Relaxed surfaces of Cd2In3Li3 (R3m)

Miller indices refer to the conventional cell with roughly a = 4.8 Å, c = 23.3 Å. A slab's termination, or an adsorbate's site, needn't be the most stable one. Unless it was free, the lattice is the bulk crystal's, which may come from another functional.

A (01-18) slab (10 Cd, 15 In and 15 Li atoms), relaxed in r2SCAN+rVV10 with the first 8 atoms held:
40
Lattice="4.8184 0 0 0 13.7179 0 0 0 24.2182" pbc="T T F"
Cd 0 0.341 12.091
Cd 2.409 2.041 12.071
Li 0 3.756 12.071
In 2.409 5.52 12.139
In 0 7.241 12.148
Li 2.409 8.956 12.148
Li 0 10.667 12.143
In 2.409 12.344 12.09
Li 0 10.577 6.836
In 2.409 5.594 6.992
Cd 2.409 8.928 6.973
In 0 0.154 7.059
Li 0 3.955 7.052
Li 2.409 1.848 7.166
In 2.409 12.191 7.239
Cd 0 7.336 7.293
In 0 1.971 9.457
Cd 0 5.445 9.519
Cd 2.409 3.74 9.602
Li 2.409 7.197 9.623
Li 0 12.296 9.623
Li 2.409 0.286 9.697
In 0 8.982 9.766
In 2.409 10.655 9.763
Cd 2.409 10.612 14.434
Li 2.409 0.286 14.52
Li 0 5.563 14.538
Li 2.409 7.259 14.575
In 0 8.962 14.569
Cd 0 12.284 14.58
In 0 2.105 14.672
In 2.409 3.901 14.739
Cd 0 7.299 16.961
In 0 0.212 17.069
Li 2.409 1.899 17.072
Li 0 4.133 17.072
Cd 2.409 9.004 17.088
In 2.409 12.219 17.069
In 2.409 5.7 17.235
Li 0 10.632 17.293

A (01-18) slab (10 Cd, 15 In and 15 Li atoms), relaxed in r2SCAN+rVV10 with the first 16 atoms held:
40
Lattice="4.8184 0 0 0 13.7179 0 0 0 26.586" pbc="T T F"
Li 2.409 0.371 12.002
In 0 8.959 12.022
Cd 2.409 10.674 12.022
Cd 0 12.374 12.002
In 0 2.135 12.071
In 2.409 3.856 12.079
Li 0 5.571 12.079
Li 2.409 7.283 12.075
Cd 2.409 8.99 14.443
Li 0 10.704 14.443
In 0 0.471 14.52
Li 2.409 2.186 14.52
Li 0 3.898 14.515
In 2.409 5.574 14.462
Cd 0 7.289 14.463
In 2.409 12.468 14.511
Li 0 12.327 7.184
In 2.409 10.626 7.259
In 0 9.141 7.638
In 2.409 12.76 9.165
Cd 2.409 2.219 9.261
Li 0 3.768 9.279
In 0 6.952 9.491
Cd 0 0.58 9.622
In 2.409 5.355 9.589
Li 2.409 8.748 9.557
Li 0 11.021 9.763
Li 2.409 0.379 16.79
In 0 2.24 16.848
Li 0 12.362 16.83
Cd 0 5.797 17.048
In 0 8.944 16.978
Cd 2.409 4.122 17.096
In 2.409 10.666 17.11
Li 2.409 7.338 17.15
Cd 0 0.382 19.114
Cd 2.409 2.049 19.143
Li 0 3.846 19.226
Li 0 10.925 19.328
In 2.409 12.595 19.431

A (01-15) slab (8 Cd, 12 In and 12 Li atoms), relaxed in r2SCAN+rVV10 with the first 12 atoms held:
32
Lattice="4.8184 0 0 2.4092 10.6173 0 0 0 26.5943" pbc="T T F"
In 2.409 9.865 11.124
Li 4.818 8.133 11.463
Cd 2.409 6.464 11.857
Cd 4.818 4.814 12.268
In 2.409 3.145 12.661
Li 4.818 1.525 13.098
Li 4.818 10.478 13.496
In 2.409 8.809 13.89
In 4.818 7.132 14.277
Li 2.409 5.4 14.616
Cd 4.818 3.731 15.01
Cd 2.409 2.081 15.421
Li 2.418 5.152 7.205
In 4.83 3.431 7.509
Li 4.829 0.203 8.076
In 2.422 1.877 8.053
Cd 4.825 9.222 8.371
Cd 2.417 7.671 9.104
In 4.824 5.925 9.155
Li 2.412 4.299 9.977
Li 4.821 2.508 10.345
In 2.407 0.888 10.816
In 4.82 0.451 15.811
Li 4.818 9.423 16.183
Li 2.41 7.658 16.596
In 4.82 5.967 17.233
In 2.412 4.223 17.545
Li 4.819 2.658 17.954
Cd 2.409 1.012 18.314
Cd 2.407 9.944 18.488
In 4.816 8.443 19.08
Li 2.408 6.783 19.319

A (0001) slab (4 Cd, 6 In and 6 Li atoms), relaxed in r2SCAN+rVV10 with the first 6 atoms held:
16
Lattice="4.8184 0 0 -2.4092 4.1728 0 0 0 29.4273" pbc="T T F"
In 0 2.782 12.199
In 0 0 13.212
Li 2.409 1.391 14.215
Li 0 2.782 15.212
In 0 0 16.15
Cd 2.409 1.391 17.153
Li 0 0 7.125
In 2.409 1.391 8.008
Cd 0 2.782 9.121
Cd 0 0 9.968
Li 2.409 1.391 11.1
Cd 0 2.782 18.188
Li 0 0 19.134
In 2.409 1.391 20.291
In 0 2.782 21.232
Li 0 0 22.099

A (11-20) slab (10 Cd, 15 In and 15 Li atoms), relaxed in r2SCAN+rVV10 with the first 8 atoms held:
40
Lattice="8.3457 0 0 2.7819 8.0224 0 0 0 24.0168" pbc="T T F"
Cd 5.564 0.951 12.008
Li 2.782 1.954 12.008
In 8.346 3.041 12.008
In 5.564 4.054 12.008
Li 2.782 5.057 12.008
Li 8.346 6.055 12.008
In 5.564 6.992 12.008
Cd 2.782 7.996 12.008
Cd 5.494 1.016 6.851
Li 2.707 1.941 6.897
Li 2.799 5.16 7.042
In 5.378 6.998 7.024
Cd 8.306 0.199 7.12
In 8.409 3.187 7.088
In 5.546 4.004 7.111
Li 8.145 6.12 7.055
Cd 3.895 0.209 9.532
Cd 1.177 1.338 9.542
Li 6.748 2.267 9.52
Li 6.755 5.263 9.549
In 9.532 7.331 9.518
In 3.991 3.279 9.566
In 9.585 4.392 9.601
Li 3.965 6.355 9.626
In 9.585 4.392 14.416
Li 3.965 6.355 14.391
Cd 3.895 0.209 14.485
Cd 1.177 1.338 14.475
Li 6.748 2.267 14.497
In 3.991 3.279 14.45
Li 6.755 5.263 14.467
In 9.532 7.331 14.498
Cd 8.306 0.199 16.897
In 8.409 3.187 16.929
In 5.546 4.004 16.906
Li 2.799 5.16 16.975
Li 8.145 6.12 16.962
In 5.378 6.998 16.993
Li 2.707 1.941 17.12
Cd 5.494 1.016 17.166

A (01-12) slab (6 Cd, 9 In and 9 Li atoms), relaxed in r2SCAN+rVV10 with the first 10 atoms held:
24
Lattice="4.8184 0 0 0 8.491 0 0 0 26.2369" pbc="T T F"
Li 2.409 7.147 11.133
Li 0 2.986 11.162
Li 2.409 1.588 12.149
Cd 0 5.744 12.118
In 0 0.185 13.135
Cd 2.409 4.364 13.112
In 0 2.96 14.097
In 2.409 7.263 14.117
Li 2.409 1.619 15.104
Li 0 5.78 15.075
Li 0 8.166 7.44
Cd 2.409 6.687 8.048
Li 0 2.91 8.314
In 2.409 1.209 8.879
Cd 0 5.704 9.237
In 2.409 4.097 9.938
In 0 0.119 10.242
Li 0 0.071 16.038
Cd 2.409 4.252 16.372
Cd 0 2.742 17.149
In 2.409 7.146 17.124
In 2.409 1.478 18.144
In 0 5.54 18.094
Li 0 8.417 18.88
